Relaxed structures: I41/amd NbBO4(110) on P41212 MgAs4(101)

4 cells of NbBO4(110) on 1 of MgAs4(101), with [001] along [010]; the film is strained by −1.5% and −4.8% in the plane and +3.8% along its normal. The learned potential PET-MAD placed the film on the substrate, for up to three pairs of terminations. DFT then relaxed up to 6 Å on each side of the interface, with the rest of the substrate held and the rest of the film rigid, and the same atoms of each slab alone.

The interface (80 As, 32 B, 20 Mg, 32 Nb and 128 O atoms), relaxed in r2SCAN+rVV10:
292
Lattice="5.4005 0 0 0 16.7407 0 0 0 60.48" pbc="T T F"
As 2.727 11.037 7.35
Mg 4.22 9.069 8.072
As 1.197 9.936 8.809
Mg 3.658 12.963 8.915
As 3.239 6.933 9.247
As 4.88 15.348 9.219
As 3.118 0.174 9.84
As 5.343 11.444 10.234
As 5.087 6.097 10.615
As 2.398 8.735 10.647
As 1.705 12.967 10.744
As 4.491 1.956 10.779
As 2.69 3.366 11.16
As 0.285 14.821 11.439
As 0.562 7.895 11.993
As 2.109 16.323 11.999
Mg 4.353 10.053 12.295
As 3.65 5.179 12.429
Mg 1.023 1.908 12.797
As 2.854 12.335 12.763
Mg 3.733 14.776 13.545
As 0.124 4.321 13.697
As 0.946 11.466 13.927
Mg 1.634 6.549 14.095
As 4.862 0.358 14.348
As 3.238 8.728 14.348
As 3.061 1.871 14.962
As 5.277 13.215 15.233
As 2.34 10.503 15.727
As 1.754 14.674 15.686
As 4.455 3.734 15.8
As 5.04 7.905 15.759
As 2.577 5.192 16.252
As 0.361 16.536 16.524
As 2.162 1.309 17.138
As 0.538 9.679 17.138
Mg 4.334 11.858 17.391
As 3.646 6.942 17.559
As 2.824 14.087 17.789
Mg 1.066 3.671 17.929
Mg 3.766 16.479 18.669
As 0.124 6.063 18.808
As 0.946 13.208 19.038
Mg 1.634 8.292 19.207
As 4.862 2.1 19.46
As 3.238 10.47 19.46
As 3.061 3.614 20.074
As 5.277 14.957 20.345
As 2.34 12.245 20.839
As 1.754 16.416 20.798
As 4.455 5.476 20.912
As 5.04 9.647 20.87
As 2.577 6.935 21.364
As 0.361 1.537 21.636
As 2.162 3.051 22.25
As 0.538 11.422 22.25
Mg 4.334 13.6 22.503
As 3.646 8.684 22.671
As 2.824 15.829 22.901
Mg 1.066 5.413 23.04
Mg 3.766 1.48 23.781
As 0.124 7.805 23.92
As 0.946 14.95 24.15
Mg 1.634 10.034 24.318
As 4.862 3.843 24.571
As 3.238 12.213 24.572
As 3.061 5.356 25.186
As 5.277 16.699 25.457
As 1.754 1.417 25.91
As 4.455 7.218 26.023
As 5.04 11.389 25.982
As 2.34 13.987 25.951
As 2.577 8.677 26.476
As 0.361 3.28 26.747
As 2.162 4.793 27.362
As 0.538 13.164 27.361
Mg 4.334 15.342 27.615
As 3.646 10.426 27.783
As 2.853 0.841 28.019
Mg 0.969 7.131 28.147
Mg 3.804 3.213 28.9
As 0.064 9.55 29.178
Mg 1.743 11.833 29.296
As 1.022 16.627 29.294
As 3.37 13.994 29.716
As 4.779 5.566 29.759
As 2.83 7.015 30.249
As 1.495 3.212 30.556
As 5.321 1.52 30.767
As 5.392 13.25 30.842
As 2.54 15.827 31.092
As 4.203 8.803 31.152
As 2.728 10.768 31.59
As 0.3 4.859 31.927
As 0.712 14.892 32.438
As 2.205 6.339 32.462
As 4.485 12.059 32.727
Mg 0.416 8.085 33.295
As 1.046 10.652 33.427
Mg 2.378 13.491 34.007
O 5.37 7.701 35.2
O 2.656 3.607 35.322
O 2.292 15.03 35.294
O 4.948 2.46 35.36
O 2.207 6.526 35.427
O 4.761 10.725 35.442
O 0.017 16.245 35.359
O 2.751 12.238 35.46
B 3.808 3.066 36.103
B 1.089 7.2 36.131
B 1.146 15.64 36.116
B 3.759 11.466 36.197
Nb 1.104 3.065 36.315
Nb 3.748 7.216 36.344
Nb 1.036 11.391 36.28
Nb 3.889 15.654 36.354
O 4.686 3.982 36.924
O 1.966 8.151 36.874
O 0.263 14.762 36.949
O 2.031 16.478 36.945
O 2.94 2.227 37.007
O 0.193 6.473 37.032
O 2.835 10.637 36.996
O 4.729 12.265 37.009
O 1.51 4.396 37.735
O 4.175 8.583 37.701
O 3.428 14.308 37.73
O 4.244 0.186 37.776
O 0.701 1.78 37.773
O 3.375 5.987 37.805
O 0.663 10.135 37.773
O 1.514 12.73 37.762
Nb 2.464 0.981 38.54
Nb 5.152 5.155 38.544
B 5.13 9.335 38.545
Nb 2.425 9.359 38.531
B 2.465 13.512 38.538
Nb 5.186 13.517 38.544
B 5.175 0.988 38.575
B 2.443 5.149 38.569
O 0.713 0.212 39.331
O 4.221 1.733 39.349
O 3.398 4.371 39.311
O 0.679 8.544 39.295
O 4.197 10.089 39.333
O 3.409 12.755 39.323
O 1.535 14.3 39.324
O 1.508 5.893 39.361
O 2.052 2.3 40.025
O 0.163 3.818 40.014
O 4.746 6.474 40.033
O 2.857 8.002 40.011
O 2.042 10.661 40.033
O 0.165 12.197 40.034
O 4.757 14.859 40.027
O 2.87 16.384 40.017
B 1.107 3.064 40.826
Nb 3.807 3.064 40.826
Nb 1.107 7.249 40.826
B 3.807 7.25 40.826
B 1.107 11.435 40.826
Nb 3.807 11.435 40.826
Nb 1.107 15.62 40.826
B 3.807 15.62 40.826
O 0.169 2.296 41.628
O 2.045 3.84 41.621
O 2.869 6.481 41.628
O 4.745 8.025 41.621
O 0.169 10.666 41.628
O 2.045 12.211 41.621
O 2.869 14.852 41.628
O 4.745 16.396 41.621
O 1.518 0.204 42.303
O 3.395 1.746 42.31
O 4.219 4.389 42.303
O 0.695 5.931 42.31
O 1.518 8.575 42.303
O 3.395 10.116 42.31
O 4.219 12.76 42.303
O 0.695 14.301 42.31
B 2.456 0.971 43.107
Nb 5.158 0.973 43.107
Nb 2.458 5.158 43.107
B 5.157 5.157 43.107
B 2.456 9.342 43.107
Nb 5.158 9.343 43.107
Nb 2.458 13.528 43.107
B 5.157 13.527 43.107
O 3.399 0.216 43.91
O 1.515 1.72 43.916
O 0.699 4.402 43.91
O 4.215 5.905 43.916
O 3.399 8.587 43.91
O 1.515 10.091 43.916
O 0.699 12.772 43.91
O 4.215 14.276 43.916
O 4.749 2.31 44.582
O 2.864 3.812 44.577
O 2.049 6.495 44.582
O 0.164 7.997 44.577
O 4.749 10.68 44.582
O 2.864 12.183 44.577
O 2.049 14.865 44.582
O 0.164 16.368 44.577
Nb 1.107 3.064 45.386
B 3.807 3.064 45.386
B 1.107 7.25 45.386
Nb 3.807 7.249 45.386
Nb 1.107 11.435 45.386
B 3.807 11.435 45.386
B 1.107 15.62 45.386
Nb 3.807 15.62 45.386
O 2.869 2.296 46.189
O 4.745 3.84 46.182
O 0.169 6.481 46.189
O 2.045 8.025 46.182
O 2.869 10.666 46.189
O 4.745 12.211 46.182
O 0.169 14.852 46.189
O 2.045 16.396 46.182
O 4.219 0.204 46.864
O 0.695 1.746 46.871
O 1.518 4.389 46.864
O 3.395 5.931 46.871
O 4.219 8.575 46.864
O 0.695 10.116 46.871
O 1.518 12.76 46.864
O 3.395 14.301 46.871
Nb 2.458 0.973 47.668
B 5.157 0.971 47.668
B 2.456 5.157 47.668
Nb 5.158 5.158 47.668
Nb 2.458 9.343 47.668
B 5.157 9.342 47.668
B 2.456 13.527 47.668
Nb 5.158 13.528 47.668
O 0.696 0.201 48.459
O 4.218 1.737 48.463
O 3.397 4.386 48.459
O 1.518 5.922 48.463
O 0.696 8.571 48.459
O 4.218 10.107 48.463
O 3.397 12.757 48.459
O 1.518 14.292 48.463
O 2.047 2.297 49.144
O 0.167 3.828 49.142
O 4.747 6.482 49.144
O 2.867 8.013 49.142
O 2.047 10.667 49.144
O 0.167 12.198 49.142
O 4.747 14.853 49.144
O 2.867 16.383 49.142
B 1.107 3.064 49.921
B 3.808 7.249 49.921
B 1.107 11.434 49.921
B 3.808 15.62 49.921
Nb 3.808 3.065 49.954
Nb 1.107 7.25 49.954
Nb 3.808 11.436 49.954
Nb 1.107 15.621 49.954
O 0.179 2.262 50.712
O 2.037 3.872 50.708
O 2.879 6.447 50.712
O 4.737 8.057 50.708
O 0.179 10.632 50.712
O 2.037 12.242 50.708
O 2.879 14.817 50.712
O 4.737 16.427 50.708
O 1.587 0.103 51.495
O 3.329 1.841 51.496
O 4.288 4.288 51.495
O 0.629 6.026 51.496
O 1.587 8.473 51.495
O 3.329 10.211 51.496
O 4.288 12.658 51.495
O 0.629 14.397 51.496
Nb 5.161 0.971 52.158
Nb 2.461 5.157 52.158
Nb 5.161 9.342 52.158
Nb 2.461 13.527 52.158
B 2.46 0.972 52.371
B 5.16 5.157 52.371
B 2.46 9.342 52.371
B 5.16 13.527 52.371
O 3.604 0.404 53.134
O 1.316 1.542 53.133
O 0.904 4.589 53.134
O 4.016 5.727 53.133
O 3.604 8.774 53.134
O 1.316 9.912 53.133
O 0.904 12.959 53.134
O 4.016 14.097 53.133

The strained slab of I41/amd NbBO4(110) alone (32 B, 32 Nb and 128 O atoms), relaxed in r2SCAN+rVV10:
192
Lattice="5.4005 0 0 0 16.7407 0 0 0 32" pbc="T T F"
O 4.989 2.551 7.112
O 2.289 6.736 7.112
O 4.989 10.921 7.112
O 2.289 15.106 7.112
O 2.701 3.698 7.177
O 0 7.883 7.177
O 2.701 12.068 7.177
O 0 16.253 7.177
B 3.836 3.069 7.9
B 1.136 7.254 7.9
B 3.836 11.439 7.9
B 1.136 15.624 7.9
Nb 1.142 3.072 8.111
Nb 3.842 7.257 8.111
Nb 1.142 11.442 8.111
Nb 3.842 15.627 8.111
O 2.949 2.138 8.698
O 0.249 6.323 8.698
O 2.949 10.508 8.698
O 0.249 14.693 8.698
O 4.702 3.865 8.845
O 2.001 8.05 8.845
O 4.702 12.235 8.845
O 2.001 16.42 8.845
O 0.725 1.74 9.525
O 3.425 5.925 9.525
O 0.725 10.11 9.525
O 3.425 14.296 9.525
O 4.255 0.151 9.577
O 1.555 4.336 9.577
O 4.255 8.521 9.577
O 1.555 12.706 9.577
Nb 2.48 0.965 10.309
B 5.183 0.976 10.341
Nb 5.181 5.15 10.309
B 2.483 5.161 10.341
Nb 2.48 9.335 10.309
B 5.183 9.347 10.341
B 2.483 13.532 10.341
Nb 5.181 13.52 10.309
O 0.719 0.235 11.148
O 4.235 1.761 11.094
O 3.419 4.42 11.149
O 1.535 5.946 11.094
O 0.719 8.605 11.149
O 4.235 10.131 11.094
O 3.419 12.791 11.149
O 1.534 14.316 11.094
O 2.071 2.31 11.79
O 0.186 3.836 11.801
O 4.771 6.495 11.79
O 2.886 8.021 11.801
O 2.071 10.68 11.79
O 0.186 12.206 11.801
O 4.771 14.865 11.79
O 2.886 16.392 11.801
B 1.127 3.068 12.596
Nb 3.828 3.068 12.596
Nb 1.127 7.253 12.596
B 3.828 7.253 12.596
B 1.127 11.438 12.596
Nb 3.828 11.438 12.596
Nb 1.127 15.623 12.596
B 3.828 15.623 12.596
O 0.19 2.3 13.398
O 2.065 3.844 13.391
O 2.89 6.485 13.398
O 4.765 8.029 13.391
O 0.19 10.67 13.398
O 2.065 12.214 13.391
O 2.89 14.855 13.398
O 4.765 16.399 13.391
O 1.539 0.208 14.073
O 3.416 1.749 14.08
O 4.239 4.393 14.073
O 0.715 5.934 14.08
O 1.539 8.578 14.073
O 3.416 10.12 14.08
O 4.239 12.763 14.073
O 0.715 14.305 14.08
B 2.477 0.975 14.877
Nb 5.178 0.976 14.878
Nb 2.478 5.161 14.878
B 5.177 5.16 14.877
B 2.477 9.345 14.877
Nb 5.178 9.347 14.878
Nb 2.478 13.532 14.878
B 5.177 13.53 14.877
O 3.419 0.22 15.681
O 1.535 1.724 15.686
O 0.719 4.405 15.681
O 4.235 5.909 15.686
O 3.419 8.59 15.681
O 1.535 10.094 15.686
O 0.719 12.775 15.681
O 4.235 14.279 15.686
O 2.885 3.816 16.347
O 0.185 8.001 16.347
O 2.885 12.186 16.347
O 0.185 16.371 16.347
O 4.769 2.313 16.352
O 2.069 6.498 16.352
O 4.769 10.684 16.352
O 2.069 14.869 16.352
Nb 1.127 3.068 17.157
B 3.828 3.068 17.157
B 1.127 7.253 17.157
Nb 3.828 7.253 17.157
Nb 1.127 11.438 17.157
B 3.828 11.438 17.157
B 1.127 15.623 17.157
Nb 3.828 15.623 17.157
O 2.89 2.3 17.959
O 4.765 3.844 17.952
O 0.19 6.485 17.959
O 2.065 8.029 17.952
O 2.89 10.67 17.959
O 4.765 12.214 17.952
O 0.19 14.855 17.959
O 2.065 16.399 17.952
O 4.239 0.208 18.634
O 0.715 1.749 18.641
O 1.539 4.393 18.634
O 3.416 5.934 18.641
O 4.239 8.578 18.634
O 0.715 10.12 18.641
O 1.539 12.763 18.634
O 3.416 14.305 18.641
Nb 2.478 0.976 19.439
B 5.177 0.975 19.439
B 2.477 5.16 19.439
Nb 5.178 5.161 19.439
Nb 2.478 9.347 19.439
B 5.177 9.345 19.439
B 2.477 13.53 19.439
Nb 5.178 13.532 19.439
O 0.717 0.205 20.229
O 4.238 1.74 20.234
O 3.417 4.39 20.229
O 1.538 5.926 20.234
O 0.717 8.575 20.229
O 4.238 10.111 20.234
O 3.417 12.76 20.229
O 1.538 14.296 20.234
O 2.067 2.301 20.915
O 0.187 3.831 20.912
O 4.768 6.486 20.915
O 2.887 8.017 20.912
O 2.067 10.671 20.915
O 0.187 12.202 20.912
O 4.768 14.856 20.915
O 2.887 16.387 20.912
B 1.128 3.067 21.691
Nb 3.828 3.069 21.724
Nb 1.128 7.254 21.724
B 3.828 7.253 21.691
B 1.128 11.438 21.691
Nb 3.828 11.439 21.724
Nb 1.128 15.624 21.724
B 3.828 15.623 21.691
O 0.199 2.265 22.482
O 2.058 3.875 22.478
O 2.9 6.45 22.482
O 4.758 8.06 22.478
O 0.199 10.635 22.482
O 2.058 12.245 22.478
O 2.9 14.821 22.482
O 4.758 16.431 22.478
O 1.608 0.106 23.265
O 3.35 1.845 23.266
O 4.308 4.291 23.265
O 0.65 6.03 23.266
O 1.608 8.477 23.265
O 3.35 10.215 23.266
O 4.308 12.662 23.265
O 0.65 14.4 23.266
Nb 5.182 0.975 23.928
Nb 2.482 5.16 23.928
Nb 5.182 9.345 23.928
Nb 2.482 13.53 23.928
B 2.48 0.975 24.141
B 5.18 5.161 24.141
B 2.48 9.346 24.141
B 5.18 13.531 24.141
O 3.625 0.407 24.904
O 1.337 1.545 24.903
O 0.925 4.593 24.904
O 4.037 5.73 24.903
O 3.625 8.778 24.904
O 1.337 9.916 24.903
O 0.925 12.963 24.904
O 4.037 14.101 24.903

The interface (80 As, 32 B, 20 Mg, 32 Nb and 128 O atoms), relaxed in r2SCAN+rVV10:
292
Lattice="5.4005 0 0 0 16.7407 0 0 0 57.6" pbc="T T F"
As 3.872 11.186 6.597
As 1.795 9.969 7.189
As 3.459 7.028 7.545
Mg 3.457 13.554 7.455
As 4.967 15.616 7.657
As 3.13 0.375 8.27
Mg 1.839 5.092 8.251
As 0.053 11.122 8.541
As 4.634 2.116 9.03
As 2.585 8.676 9.11
As 1.461 13.088 9.085
As 5.028 6.156 9.162
As 2.719 3.311 9.823
As 0.229 14.995 9.914
As 0.662 7.936 10.435
As 2.185 16.362 10.443
Mg 4.372 10.046 10.801
As 3.651 5.218 10.99
As 2.756 12.34 11.029
Mg 0.918 1.871 11.204
Mg 3.713 14.766 12.012
As 0.124 4.321 12.164
As 0.946 11.466 12.394
Mg 1.634 6.549 12.562
As 4.862 0.358 12.815
As 3.238 8.728 12.816
As 3.061 1.871 13.43
As 5.277 13.215 13.701
As 5.04 7.905 14.226
As 2.34 10.503 14.195
As 1.754 14.674 14.153
As 4.455 3.734 14.268
As 2.577 5.192 14.72
As 0.361 16.536 14.991
As 2.162 1.309 15.606
As 0.538 9.679 15.605
Mg 4.334 11.858 15.859
As 3.646 6.942 16.027
As 2.824 14.087 16.257
Mg 1.066 3.671 16.396
Mg 3.766 16.479 17.137
As 0.124 6.063 17.276
As 0.946 13.208 17.506
Mg 1.634 8.292 17.674
As 4.862 2.1 17.927
As 3.238 10.47 17.927
As 3.061 3.614 18.541
As 5.277 14.957 18.813
As 5.04 9.647 19.338
As 2.34 12.245 19.307
As 1.754 16.416 19.265
As 4.455 5.476 19.379
As 2.577 6.935 19.832
As 0.361 1.537 20.103
As 2.162 3.051 20.717
As 0.538 11.422 20.717
Mg 4.334 13.6 20.97
As 3.646 8.684 21.139
As 2.824 15.829 21.369
Mg 1.066 5.413 21.508
Mg 3.766 1.48 22.248
As 0.124 7.805 22.388
As 0.946 14.95 22.618
Mg 1.634 10.034 22.786
As 4.862 3.843 23.039
As 3.238 12.213 23.039
As 3.061 5.356 23.653
As 5.277 16.699 23.925
As 1.754 1.417 24.377
As 5.04 11.389 24.45
As 2.34 13.987 24.418
As 4.455 7.218 24.491
As 2.577 8.677 24.943
As 0.361 3.28 25.215
As 2.162 4.793 25.829
As 0.538 13.164 25.829
Mg 4.334 15.342 26.082
As 3.646 10.426 26.25
As 2.849 0.841 26.49
Mg 1.039 7.138 26.637
Mg 3.731 3.222 27.418
As 0.108 9.549 27.483
Mg 1.684 11.788 27.807
As 1.038 16.672 27.831
As 3.366 13.977 28.12
As 4.841 5.543 28.192
As 3.012 7.069 28.755
As 5.394 1.736 29.109
As 4.339 8.968 29.536
As 5.169 13.043 29.469
As 1.846 3.154 29.621
As 2.465 15.658 29.606
As 2.439 10.414 29.915
As 0.415 4.958 30.362
As 2.139 6.579 30.935
As 0.791 14.619 31.02
Mg 4.727 0.009 31.073
As 3.439 12.279 31.087
Mg 0.786 8.868 31.557
As 4.865 11.086 32.51
O 4.81 0.261 33.061
O 1.779 9.493 33.206
O 1.74 1.32 33.255
O 2.223 4.213 33.275
O 4.508 5.386 33.272
O 5.105 8.225 33.339
O 2.284 12.545 33.328
O 4.361 13.958 33.382
B 0.611 0.695 33.987
B 3.364 4.814 34.025
B 0.739 8.924 34.143
Nb 0.586 13.151 34.134
B 3.304 13.234 34.108
Nb 0.671 4.83 34.238
Nb 3.468 9.046 34.179
Nb 3.256 0.672 34.258
O 1.467 16.475 34.74
O 5.141 1.434 34.912
O 4.247 3.937 34.893
O 2.507 5.683 34.879
O 2.371 14.024 34.944
O 1.671 8.188 34.967
O 5.258 9.783 34.969
O 4.22 12.398 34.993
O 2.979 10.316 35.617
O 3.707 16.051 35.59
O 2.911 1.924 35.682
O 1.065 3.511 35.668
O 0.294 6.14 35.656
O 3.839 7.723 35.686
O 1.069 11.887 35.653
O 0.195 14.466 35.706
Nb 4.709 2.732 36.444
Nb 2.071 6.921 36.444
B 2.018 11.106 36.436
Nb 4.731 11.112 36.429
Nb 1.941 15.251 36.424
B 4.672 15.274 36.441
B 1.994 2.746 36.479
B 4.752 6.929 36.462
O 2.955 3.498 37.231
O 3.805 6.138 37.236
O 1.096 10.331 37.239
O 2.952 11.863 37.238
O 3.729 14.555 37.25
O 0.215 16.096 37.191
O 1.061 1.988 37.259
O 0.293 7.662 37.259
O 4.297 1.41 37.918
O 5.12 4.059 37.912
O 1.616 5.575 37.916
O 2.437 8.237 37.925
O 4.312 9.771 37.924
O 5.118 12.434 37.928
O 1.592 13.971 37.931
O 2.404 16.634 37.896
Nb 0.663 0.637 38.718
B 3.363 0.637 38.718
B 0.663 4.822 38.718
Nb 3.363 4.822 38.718
Nb 0.663 9.008 38.718
B 3.363 9.008 38.718
B 0.663 13.193 38.718
Nb 3.363 13.193 38.718
O 2.425 1.405 39.521
O 1.601 4.046 39.513
O 5.126 5.591 39.521
O 4.301 8.232 39.513
O 2.425 9.776 39.521
O 1.601 12.417 39.513
O 5.126 13.961 39.521
O 4.301 16.602 39.513
O 0.251 1.956 40.202
O 3.775 3.497 40.195
O 2.951 6.141 40.202
O 1.074 7.682 40.195
O 0.251 10.326 40.202
O 3.775 11.867 40.195
O 2.951 14.511 40.202
O 1.074 16.053 40.195
Nb 2.013 2.729 41
B 4.712 2.73 41
B 2.012 6.915 41
Nb 4.714 6.914 41
Nb 2.013 11.099 41
B 4.712 11.101 41
B 2.012 15.286 41
Nb 4.714 15.284 41
O 3.771 1.981 41.808
O 0.255 3.485 41.803
O 1.071 6.167 41.808
O 2.955 7.67 41.803
O 3.771 10.352 41.808
O 0.255 11.855 41.803
O 1.071 14.537 41.808
O 2.955 16.041 41.803
O 1.604 1.392 42.474
O 2.42 4.074 42.469
O 4.305 5.577 42.474
O 5.121 8.26 42.469
O 1.604 9.762 42.474
O 2.42 12.445 42.469
O 4.305 13.947 42.474
O 5.121 16.63 42.469
B 0.663 0.637 43.279
Nb 3.363 0.637 43.279
Nb 0.663 4.822 43.279
B 3.363 4.822 43.279
B 0.663 9.008 43.279
Nb 3.363 9.008 43.279
Nb 0.663 13.193 43.279
B 3.363 13.193 43.279
O 5.126 1.405 44.082
O 4.301 4.046 44.074
O 2.425 5.591 44.082
O 1.601 8.232 44.074
O 5.126 9.776 44.082
O 4.301 12.417 44.074
O 2.425 13.961 44.082
O 1.601 16.602 44.074
O 2.951 1.956 44.763
O 1.074 3.497 44.756
O 0.251 6.141 44.763
O 3.775 7.682 44.756
O 2.951 10.326 44.763
O 1.074 11.867 44.756
O 0.251 14.511 44.763
O 3.775 16.053 44.756
B 2.012 2.73 45.561
Nb 4.714 2.729 45.561
Nb 2.013 6.914 45.561
B 4.712 6.915 45.561
B 2.012 11.101 45.561
Nb 4.714 11.099 45.561
Nb 2.013 15.284 45.561
B 4.712 15.286 45.561
O 1.073 1.965 46.356
O 2.953 3.5 46.351
O 3.774 6.15 46.356
O 0.252 7.686 46.351
O 1.073 10.335 46.356
O 2.953 11.871 46.351
O 3.774 14.52 46.356
O 0.252 16.056 46.351
O 4.303 1.404 47.037
O 5.123 4.059 47.034
O 1.603 5.59 47.037
O 2.423 8.244 47.034
O 4.303 9.775 47.037
O 5.123 12.429 47.034
O 1.603 13.96 47.037
O 2.423 16.614 47.034
Nb 0.663 0.636 47.846
B 3.364 0.637 47.813
B 0.663 4.823 47.813
Nb 3.364 4.821 47.846
Nb 0.663 9.007 47.846
B 3.364 9.008 47.813
B 0.663 13.193 47.813
Nb 3.364 13.192 47.846
O 2.435 1.44 48.604
O 1.593 4.015 48.6
O 5.135 5.625 48.604
O 4.293 8.2 48.6
O 2.435 9.81 48.604
O 1.593 12.385 48.6
O 5.135 13.995 48.604
O 4.293 16.571 48.6
O 0.185 1.86 49.388
O 3.844 3.599 49.387
O 2.885 6.046 49.388
O 1.143 7.784 49.387
O 0.185 10.231 49.388
O 3.844 11.969 49.387
O 2.885 14.416 49.388
O 1.143 16.154 49.387
Nb 2.017 2.73 50.05
Nb 4.717 6.915 50.05
Nb 2.017 11.101 50.05
Nb 4.717 15.286 50.05
B 4.716 2.73 50.263
B 2.015 6.915 50.263
B 4.716 11.1 50.263
B 2.015 15.285 50.263
O 3.572 2.16 51.025
O 0.46 3.297 51.026
O 0.872 6.345 51.025
O 3.16 7.483 51.026
O 3.572 10.53 51.025
O 0.46 11.668 51.026
O 0.872 14.715 51.025
O 3.16 15.853 51.026
